Relaxed surfaces of Os3Sb5Ga2 (I-43m)

Miller indices refer to the conventional cell with roughly a = 9.2 Å. A slab's termination, or an adsorbate's site, needn't be the most stable one. Unless it was free, the lattice is the bulk crystal's, which may come from another functional.

A (100) slab with O added as an adsorbate (8 Ga, 1 O, 12 Os and 20 Sb atoms), relaxed in r2SCAN+rVV10 with the first 26 atoms held:
41
Lattice="9.2032 0 0 0 9.2032 0 0 0 23.5832" pbc="T T F"
Sb 4.602 0 5.799
Sb 3.262 3.292 6.662
Sb 5.941 5.911 6.662
Ga 6.113 3.117 7.154
Ga 3.09 6.086 7.154
Os 0 0 7.309
Sb 0.017 2.569 7.681
Sb 9.186 6.634 7.681
Sb 2.498 0.038 7.768
Sb 6.706 9.165 7.768
Os 4.622 1.481 8.274
Os 1.499 4.616 8.32
Os 7.704 4.587 8.32
Os 4.581 7.722 8.274
Os 0 0 9.69
Ga 3.198 3.193 9.684
Ga 6.005 6.01 9.684
Sb 6.147 3.046 9.938
Sb 3.057 6.158 9.938
Sb 4.602 0 10.542
Sb 0 4.602 10.542
Sb 1.545 1.556 11.146
Sb 7.658 7.647 11.146
Ga 7.8 1.409 11.399
Os 4.602 4.602 11.393
Ga 1.403 7.794 11.399
Os 3.115 0.014 12.746
Os 6.089 9.191 12.746
Os 0.021 3.149 12.806
Os 9.182 6.053 12.808
Sb 2.323 4.631 12.976
Sb 6.881 4.572 12.968
Sb 4.623 2.244 13.084
Sb 4.581 6.96 13.079
Ga 1.568 1.537 13.944
Ga 7.635 7.667 13.943
Sb 7.874 1.272 14.402
Os 4.612 4.605 14.447
Sb 1.325 7.936 14.401
Sb 0.033 4.599 15.091
O 4.655 4.609 16.147

A (100) slab with O added as an adsorbate (8 Ga, 1 O, 12 Os and 20 Sb atoms), relaxed in r2SCAN+rVV10 with the first 26 atoms held:
41
Lattice="9.2032 0 0 0 9.2032 0 0 0 23.5832" pbc="T T F"
Sb 4.602 0 5.799
Sb 3.262 3.292 6.662
Sb 5.941 5.911 6.662
Ga 6.113 3.117 7.154
Ga 3.09 6.086 7.154
Os 0 0 7.309
Sb 0.017 2.569 7.681
Sb 9.186 6.634 7.681
Sb 2.498 0.038 7.768
Sb 6.706 9.165 7.768
Os 4.622 1.481 8.274
Os 1.499 4.616 8.32
Os 7.704 4.587 8.32
Os 4.581 7.722 8.274
Os 0 0 9.69
Ga 3.198 3.193 9.684
Ga 6.005 6.01 9.684
Sb 6.147 3.046 9.938
Sb 3.057 6.158 9.938
Sb 4.602 0 10.542
Sb 0 4.602 10.542
Sb 1.545 1.556 11.146
Sb 7.658 7.647 11.146
Ga 7.8 1.409 11.399
Os 4.602 4.602 11.393
Ga 1.403 7.794 11.399
Os 3.078 0.102 12.787
Os 6.07 0.073 12.757
Os 9.098 3.172 12.847
Os 9.139 6.148 12.836
Sb 6.946 4.761 13.048
Sb 4.482 2.256 13.181
Sb 1.972 4.592 13.588
Os 4.487 4.846 13.762
Sb 4.692 7.399 13.803
Ga 1.188 1.32 13.895
Ga 7.927 8.059 13.878
Sb 7.305 1.811 14.328
Sb 1.633 7.693 14.38
O 0.076 9.144 14.744
Sb 8.975 4.731 15.284

A (100) slab with S added as an adsorbate (8 Ga, 12 Os, 1 S and 20 Sb atoms), relaxed in r2SCAN+rVV10 with the first 26 atoms held:
41
Lattice="9.2032 0 0 0 9.2032 0 0 0 23.5832" pbc="T T F"
Sb 4.602 0 5.799
Sb 3.262 3.292 6.662
Sb 5.941 5.911 6.662
Ga 6.113 3.117 7.154
Ga 3.09 6.086 7.154
Os 0 0 7.309
Sb 0.017 2.569 7.681
Sb 9.186 6.634 7.681
Sb 2.498 0.038 7.768
Sb 6.706 9.165 7.768
Os 4.622 1.481 8.274
Os 1.499 4.616 8.32
Os 7.704 4.587 8.32
Os 4.581 7.722 8.274
Os 0 0 9.69
Ga 3.198 3.193 9.684
Ga 6.005 6.01 9.684
Sb 6.147 3.046 9.938
Sb 3.057 6.158 9.938
Sb 4.602 0 10.542
Sb 0 4.602 10.542
Sb 1.545 1.556 11.146
Sb 7.658 7.647 11.146
Ga 7.8 1.409 11.399
Os 4.602 4.602 11.393
Ga 1.403 7.794 11.399
Os 6.083 9.191 12.744
Os 3.124 0.014 12.751
Os 0.02 3.147 12.804
Os 9.189 6.052 12.813
Sb 6.914 4.575 12.904
Sb 2.325 4.627 13.05
Sb 4.619 2.244 13.077
Sb 4.584 6.96 13.086
Ga 1.544 1.521 13.93
Ga 7.661 7.684 13.929
Sb 7.848 1.3 14.385
Os 4.752 4.597 14.372
Sb 1.35 7.92 14.393
Sb 0.154 4.591 15.117
S 5.594 4.573 16.28

A (100) slab with S added as an adsorbate (8 Ga, 12 Os, 1 S and 20 Sb atoms), relaxed in r2SCAN+rVV10 with the first 26 atoms held:
41
Lattice="9.2032 0 0 0 9.2032 0 0 0 23.5832" pbc="T T F"
Sb 4.602 0 5.799
Sb 3.262 3.292 6.662
Sb 5.941 5.911 6.662
Ga 6.113 3.117 7.154
Ga 3.09 6.086 7.154
Os 0 0 7.309
Sb 0.017 2.569 7.681
Sb 9.186 6.634 7.681
Sb 2.498 0.038 7.768
Sb 6.706 9.165 7.768
Os 4.622 1.481 8.274
Os 1.499 4.616 8.32
Os 7.704 4.587 8.32
Os 4.581 7.722 8.274
Os 0 0 9.69
Ga 3.198 3.193 9.684
Ga 6.005 6.01 9.684
Sb 6.147 3.046 9.938
Sb 3.057 6.158 9.938
Sb 4.602 0 10.542
Sb 0 4.602 10.542
Sb 1.545 1.556 11.146
Sb 7.658 7.647 11.146
Ga 7.8 1.409 11.399
Os 4.602 4.602 11.393
Ga 1.403 7.794 11.399
Os 3.129 0.045 12.748
Sb 2.267 4.684 12.739
Os 0.024 3.154 12.799
Os 9.182 6.048 12.828
Os 6.066 9.163 12.752
Sb 4.69 2.222 13.024
Sb 6.848 4.554 13.061
Sb 4.52 6.965 13.168
Ga 7.494 7.512 13.913
Ga 1.857 1.859 14.04
Sb 8.016 1.148 14.307
Os 4.298 4.484 14.29
Sb 1.202 8.116 14.293
Sb 0.084 4.544 15.123
S 2.827 3.638 15.688

A (100) slab (8 Ga, 12 Os and 20 Sb atoms), relaxed in r2SCAN+rVV10 with the first 26 atoms held:
40
Lattice="9.2032 0 0 0 9.2032 0 0 0 23.5832" pbc="T T F"
Sb 4.602 0 5.799
Sb 3.262 3.292 6.662
Sb 5.941 5.911 6.662
Ga 6.113 3.117 7.154
Ga 3.09 6.086 7.154
Os 0 0 7.309
Sb 0.017 2.569 7.681
Sb 9.186 6.634 7.681
Sb 2.498 0.038 7.768
Sb 6.706 9.165 7.768
Os 4.622 1.481 8.274
Os 1.499 4.616 8.32
Os 7.704 4.587 8.32
Os 4.581 7.722 8.274
Os 0 0 9.69
Ga 3.198 3.193 9.684
Ga 6.005 6.01 9.684
Sb 6.147 3.046 9.938
Sb 3.057 6.158 9.938
Sb 4.602 0 10.542
Sb 0 4.602 10.542
Sb 1.545 1.556 11.146
Sb 7.658 7.647 11.146
Ga 7.8 1.409 11.399
Os 4.602 4.602 11.393
Ga 1.403 7.794 11.399
Os 3.1 0.004 12.764
Os 0.014 3.113 12.813
Os 9.178 6.076 12.809
Os 6.1 9.178 12.764
Sb 2.094 4.626 13.336
Sb 7.091 4.554 13.305
Sb 4.611 2.007 13.442
Sb 4.582 7.145 13.368
Os 4.594 4.577 13.774
Ga 1.489 1.457 13.925
Ga 7.69 7.71 13.934
Sb 7.853 1.305 14.426
Sb 1.347 7.873 14.423
Sb 9.184 4.597 15.285

A (100) slab (8 Ga, 12 Os and 20 Sb atoms), relaxed in HSE06+D4 with the first 26 atoms held:
40
Lattice="9.2032 0 0 0 9.2032 0 0 0 23.5832" pbc="T T F"
Sb 4.602 0 5.799
Sb 3.262 3.292 6.662
Sb 5.941 5.911 6.662
Ga 6.113 3.117 7.154
Ga 3.09 6.086 7.154
Os 0 0 7.309
Sb 0.017 2.569 7.681
Sb 9.186 6.634 7.681
Sb 2.498 0.038 7.768
Sb 6.706 9.165 7.768
Os 4.622 1.481 8.274
Os 1.499 4.616 8.32
Os 7.704 4.587 8.32
Os 4.581 7.722 8.274
Os 0 0 9.69
Ga 3.198 3.193 9.684
Ga 6.005 6.01 9.684
Sb 6.147 3.046 9.938
Sb 3.057 6.158 9.938
Sb 4.602 0 10.542
Sb 0 4.602 10.542
Sb 1.545 1.556 11.146
Sb 7.658 7.647 11.146
Ga 7.8 1.409 11.399
Os 4.602 4.602 11.393
Ga 1.403 7.794 11.399
Os 3.11 0.021 12.741
Os 6.093 9.182 12.741
Os 0.026 3.131 12.777
Os 9.177 6.072 12.777
Sb 2.106 4.645 13.243
Sb 7.098 4.559 13.243
Sb 4.624 2.044 13.293
Sb 4.579 7.159 13.293
Os 4.602 4.602 13.743
Ga 1.528 1.503 13.898
Ga 7.676 7.701 13.898
Sb 7.873 1.308 14.364
Sb 1.33 7.895 14.364
Sb 0 4.602 15.214

A (100) slab with O added as an adsorbate (8 Ga, 1 O, 12 Os and 20 Sb atoms), relaxed in HSE06+D4 with the first 26 atoms held:
41
Lattice="9.2032 0 0 0 9.2032 0 0 0 23.5832" pbc="T T F"
Sb 4.602 0 5.799
Sb 3.262 3.292 6.662
Sb 5.941 5.911 6.662
Ga 6.113 3.117 7.154
Ga 3.09 6.086 7.154
Os 0 0 7.309
Sb 0.017 2.569 7.681
Sb 9.186 6.634 7.681
Sb 2.498 0.038 7.768
Sb 6.706 9.165 7.768
Os 4.622 1.481 8.274
Os 1.499 4.616 8.32
Os 7.704 4.587 8.32
Os 4.581 7.722 8.274
Os 0 0 9.69
Ga 3.198 3.193 9.684
Ga 6.005 6.01 9.684
Sb 6.147 3.046 9.938
Sb 3.057 6.158 9.938
Sb 4.602 0 10.542
Sb 0 4.602 10.542
Sb 1.545 1.556 11.146
Sb 7.658 7.647 11.146
Ga 7.8 1.409 11.399
Os 4.602 4.602 11.393
Ga 1.403 7.794 11.399
Os 3.11 0.021 12.721
Os 6.093 9.182 12.721
Os 0.031 3.168 12.785
Os 9.172 6.034 12.787
Sb 2.326 4.637 12.892
Sb 6.88 4.565 12.89
Sb 4.634 2.237 13.019
Sb 4.57 6.966 13.019
Ga 1.605 1.564 13.931
Ga 7.597 7.638 13.931
Sb 7.903 1.257 14.356
Os 4.609 4.601 14.382
Sb 1.299 7.948 14.356
Sb 0.029 4.601 15.022
O 4.63 4.597 16.065

A (100) slab with S added as an adsorbate (8 Ga, 12 Os, 1 S and 20 Sb atoms), relaxed in HSE06+D4 with the first 26 atoms held:
41
Lattice="9.2032 0 0 0 9.2032 0 0 0 23.5832" pbc="T T F"
Sb 4.602 0 5.799
Sb 3.262 3.292 6.662
Sb 5.941 5.911 6.662
Ga 6.113 3.117 7.154
Ga 3.09 6.086 7.154
Os 0 0 7.309
Sb 0.017 2.569 7.681
Sb 9.186 6.634 7.681
Sb 2.498 0.038 7.768
Sb 6.706 9.165 7.768
Os 4.622 1.481 8.274
Os 1.499 4.616 8.32
Os 7.704 4.587 8.32
Os 4.581 7.722 8.274
Os 0 0 9.69
Ga 3.198 3.193 9.684
Ga 6.005 6.01 9.684
Sb 6.147 3.046 9.938
Sb 3.057 6.158 9.938
Sb 4.602 0 10.542
Sb 0 4.602 10.542
Sb 1.545 1.556 11.146
Sb 7.658 7.647 11.146
Ga 7.8 1.409 11.399
Os 4.602 4.602 11.393
Ga 1.403 7.794 11.399
Os 3.139 0.049 12.73
Sb 2.265 4.683 12.691
Os 6.057 9.158 12.733
Os 0.03 3.166 12.77
Os 9.185 6.035 12.809
Sb 4.694 2.219 12.998
Sb 6.857 4.557 12.979
Sb 4.511 6.964 13.093
Ga 7.49 7.505 13.886
Ga 1.85 1.857 13.988
Os 4.304 4.495 14.231
Sb 1.199 8.116 14.238
Sb 8.017 1.158 14.257
Sb 0.133 4.528 15.084
S 2.744 3.659 15.564
